Relaxed surfaces of HfTiN2 (P4/mmm)

Miller indices refer to the conventional cell with roughly a = 3.1 Å, c = 4.4 Å. A slab's termination, or an adsorbate's site, needn't be the most stable one. Unless it was free, the lattice is the bulk crystal's, which may come from another functional.

A (110) slab with OH added as an adsorbate (1 H, 8 Hf, 16 N, 1 O and 8 Ti atoms), relaxed in RPBE with the first 16 atoms held:
34
Lattice="4.4416 4.4528 0 -4.4416 4.4528 0 0 0 21.6791" pbc="T T F"
N 0 2.226 6.191
N 0 6.679 6.191
Hf 0 0 6.318
N -2.221 4.453 6.253
Hf 0 4.453 6.318
N 2.221 4.453 6.253
Ti -2.221 2.226 6.468
Ti 2.221 2.226 6.468
N 0 0 8.411
N 0 4.453 8.411
N -2.221 2.226 8.473
Hf 0 2.226 8.506
N 2.221 2.226 8.473
Hf 0 6.679 8.506
Ti -2.221 4.453 8.577
Ti 2.221 4.453 8.577
Ti -2.166 2.225 10.623
Ti 2.166 2.225 10.622
Hf 0 0.039 10.671
Hf 0 4.411 10.672
N -2.221 4.452 10.712
N 2.221 4.452 10.712
N 0 2.226 10.802
N 0 6.678 10.779
Ti -2.223 4.451 12.699
Ti 2.223 4.452 12.699
Hf -0.001 6.679 12.847
N 0 4.458 12.941
N -2.218 6.679 12.873
N 2.218 6.679 12.873
N 0 8.897 12.936
Hf 0 2.226 13.249
O 0 2.196 15.232
H -0.025 2.813 15.969

A (110) slab (8 Hf, 16 N and 8 Ti atoms), relaxed in RPBE with the first 16 atoms held:
32
Lattice="4.4416 4.4528 0 -4.4416 4.4528 0 0 0 21.6791" pbc="T T F"
N 0 2.226 6.191
N 0 6.679 6.191
Hf 0 0 6.318
N -2.221 4.453 6.253
Hf 0 4.453 6.318
N 2.221 4.453 6.253
Ti -2.221 2.226 6.468
Ti 2.221 2.226 6.468
N 0 0 8.411
N 0 4.453 8.411
N -2.221 2.226 8.473
Hf 0 2.226 8.506
N 2.221 2.226 8.473
Hf 0 6.679 8.506
Ti -2.221 4.453 8.577
Ti 2.221 4.453 8.577
Ti -2.221 2.226 10.584
Ti 2.221 2.226 10.583
N -2.221 4.453 10.712
Hf 0 4.453 10.667
N 2.221 4.453 10.712
Hf 0 8.904 10.666
N 0 2.226 10.77
N 0 6.679 10.772
Ti -2.223 4.455 12.7
Ti 2.222 4.456 12.7
N -2.222 2.231 12.927
Hf 0 2.226 12.857
N 2.221 2.231 12.927
Hf -0.001 6.679 12.858
N 0 0 12.982
N 0 4.452 12.982

A (110) slab with N added as an adsorbate (8 Hf, 17 N and 8 Ti atoms), relaxed in RPBE with the first 16 atoms held:
33
Lattice="4.4416 4.4528 0 -4.4416 4.4528 0 0 0 21.6791" pbc="T T F"
N 0 2.226 6.191
N 0 6.679 6.191
Hf 0 0 6.318
N -2.221 4.453 6.253
Hf 0 4.453 6.318
N 2.221 4.453 6.253
Ti -2.221 2.226 6.468
Ti 2.221 2.226 6.468
N 0 0 8.411
N 0 4.453 8.411
N -2.221 2.226 8.473
Hf 0 2.226 8.506
N 2.221 2.226 8.473
Hf 0 6.679 8.506
Ti -2.221 4.453 8.577
Ti 2.221 4.453 8.577
Ti -2.267 2.288 10.628
Ti -2.18 6.629 10.644
Hf -4.395 4.409 10.702
N -2.219 4.441 10.745
Hf -0.034 4.483 10.682
N 2.228 4.465 10.721
N -0.028 2.211 10.771
N 0.018 6.678 10.842
N 2.174 2.349 12.699
Ti 2.196 4.414 12.688
N 0.142 4.374 12.829
Hf -0.051 2.196 12.865
N 4.414 4.444 13.024
N 2.217 6.614 12.993
Hf -0.019 6.653 13.196
Ti -2.044 4.67 13.325
N -1.227 5.54 14.611

A (110) slab with N added as an adsorbate (8 Hf, 17 N and 8 Ti atoms), relaxed in RPBE with the first 16 atoms held:
33
Lattice="4.4416 4.4528 0 -4.4416 4.4528 0 0 0 21.6791" pbc="T T F"
N 0 2.226 6.191
N 0 6.679 6.191
Hf 0 0 6.318
N -2.221 4.453 6.253
Hf 0 4.453 6.318
N 2.221 4.453 6.253
Ti -2.221 2.226 6.468
Ti 2.221 2.226 6.468
N 0 0 8.411
N 0 4.453 8.411
N -2.221 2.226 8.473
Hf 0 2.226 8.506
N 2.221 2.226 8.473
Hf 0 6.679 8.506
Ti -2.221 4.453 8.577
Ti 2.221 4.453 8.577
Ti -2.221 2.26 10.604
Ti -2.221 6.603 10.565
Hf -4.433 4.448 10.682
Hf -0.008 4.448 10.682
N 2.221 4.482 10.703
N -0.015 2.227 10.802
N -2.221 4.433 10.766
N 0.015 6.68 10.802
N 2.221 2.352 12.643
Ti 2.221 4.592 12.685
Ti -2.221 4.438 12.832
Hf 0.045 2.209 12.964
N -2.221 2.257 12.961
N 0.065 4.444 12.969
N 4.376 4.444 12.969
Hf -0.045 6.662 12.964
N -2.221 6.208 13.971

A (110) slab with N added as an adsorbate (8 Hf, 17 N and 8 Ti atoms), relaxed in RPBE with the first 16 atoms held:
33
Lattice="4.4416 4.4528 0 -4.4416 4.4528 0 0 0 21.6791" pbc="T T F"
N 0 2.226 6.191
N 0 6.679 6.191
Hf 0 0 6.318
N -2.221 4.453 6.253
Hf 0 4.453 6.318
N 2.221 4.453 6.253
Ti -2.221 2.226 6.468
Ti 2.221 2.226 6.468
N 0 0 8.411
N 0 4.453 8.411
N -2.221 2.226 8.473
Hf 0 2.226 8.506
N 2.221 2.226 8.473
Hf 0 6.679 8.506
Ti -2.221 4.453 8.577
Ti 2.221 4.453 8.577
Ti -2.221 2.286 10.642
Ti -2.221 6.62 10.642
Hf -4.407 4.453 10.688
N -2.221 4.453 10.68
Hf -0.035 4.453 10.688
N 2.221 4.453 10.742
N 0 2.226 10.816
N 0 6.679 10.816
Ti 2.221 4.453 12.712
Hf 0 2.226 12.949
N 2.221 2.304 12.86
N 0.086 4.453 12.925
N 4.356 4.453 12.925
N 2.221 6.602 12.86
Hf 0 6.679 12.949
Ti -2.221 4.453 13.37
N -2.221 4.453 15.028

A (110) slab with Hf2N4 beyond the crystal's formula (10 Hf, 20 N and 8 Ti atoms), relaxed in r2SCAN:
38
Lattice="6.2238 0 0 0.0169 6.2238 0 0 0 23.8138" pbc="T T F"
Hf 0 0 7.55
N 1.433 1.683 7.535
Hf 3.12 3.112 7.55
N 4.807 4.541 7.535
N 4.784 1.668 7.625
N 1.456 4.556 7.625
Ti 0.008 3.112 7.774
N 0 0 9.642
N 3.12 3.112 9.642
Hf 1.614 1.502 9.701
Ti 4.589 1.473 9.704
N 0.008 3.112 9.744
Hf 4.626 4.722 9.701
Ti 1.652 4.751 9.704
N 3.112 0 9.77
Hf 0 0 11.907
Ti 3.112 0 11.907
N 1.551 1.565 11.907
N 4.684 1.568 11.907
Ti 0.008 3.112 11.907
Hf 3.12 3.112 11.907
N 1.557 4.656 11.907
N 4.69 4.659 11.907
N 3.112 0 14.044
Hf 1.614 1.502 14.113
Ti 4.589 1.473 14.11
N 0.008 3.112 14.07
Hf 4.626 4.722 14.113
Ti 1.652 4.751 14.11
N 0 0 14.172
N 3.12 3.112 14.172
Ti 0.008 3.112 16.04
N 4.784 1.668 16.189
N 1.456 4.556 16.189
Hf 0 0 16.264
N 1.433 1.683 16.279
Hf 3.12 3.112 16.264
N 4.807 4.541 16.279

A (110) slab with CO added as an adsorbate (1 C, 8 Hf, 16 N, 1 O and 8 Ti atoms), relaxed in RPBE with the first 16 atoms held:
34
Lattice="4.4416 4.4528 0 -4.4416 4.4528 0 0 0 21.6791" pbc="T T F"
N 0 2.226 6.191
N 0 6.679 6.191
Hf 0 0 6.318
N -2.221 4.453 6.253
Hf 0 4.453 6.318
N 2.221 4.453 6.253
Ti -2.221 2.226 6.468
Ti 2.221 2.226 6.468
N 0 0 8.411
N 0 4.453 8.411
N -2.221 2.226 8.473
Hf 0 2.226 8.506
N 2.221 2.226 8.473
Hf 0 6.679 8.506
Ti -2.221 4.453 8.577
Ti 2.221 4.453 8.577
Ti -2.187 2.226 10.615
Ti 2.187 2.226 10.616
Hf 0 0.027 10.689
Hf 0 4.426 10.689
N -2.221 4.453 10.721
N 2.221 4.453 10.72
N 0 2.226 10.753
N 0 6.679 10.756
Ti -2.221 4.453 12.721
Ti 2.221 4.452 12.721
Hf 0.001 6.679 12.844
N -2.211 6.679 12.892
N 2.212 6.679 12.893
Hf 0 2.226 12.99
N 0 4.474 12.967
N 0 8.884 12.967
C 0.019 2.214 15.337
O 0.037 2.201 16.495

A (110) slab with CO added as an adsorbate (1 C, 8 Hf, 16 N, 1 O and 8 Ti atoms), relaxed in RPBE with the first 16 atoms held:
34
Lattice="4.4416 4.4528 0 -4.4416 4.4528 0 0 0 21.6791" pbc="T T F"
N 0 2.226 6.191
N 0 6.679 6.191
Hf 0 0 6.318
N -2.221 4.453 6.253
Hf 0 4.453 6.318
N 2.221 4.453 6.253
Ti -2.221 2.226 6.468
Ti 2.221 2.226 6.468
N 0 0 8.411
N 0 4.453 8.411
N -2.221 2.226 8.473
Hf 0 2.226 8.506
N 2.221 2.226 8.473
Hf 0 6.679 8.506
Ti -2.221 4.453 8.577
Ti 2.221 4.453 8.577
Ti -2.22 2.269 10.64
Ti -2.22 6.636 10.64
Hf -4.416 4.453 10.689
N -2.22 4.453 10.684
Hf -0.024 4.453 10.689
N 2.221 4.453 10.712
N 0 2.226 10.784
N 0 6.679 10.784
Ti 2.222 4.453 12.703
Hf 0.001 2.226 12.882
N 2.222 2.277 12.874
Ti -2.221 4.453 12.894
N 2.222 6.628 12.874
Hf 0.001 6.679 12.882
N 0.05 4.453 12.961
N 4.393 4.453 12.96
C -2.232 4.453 15.019
O -2.245 4.453 16.185
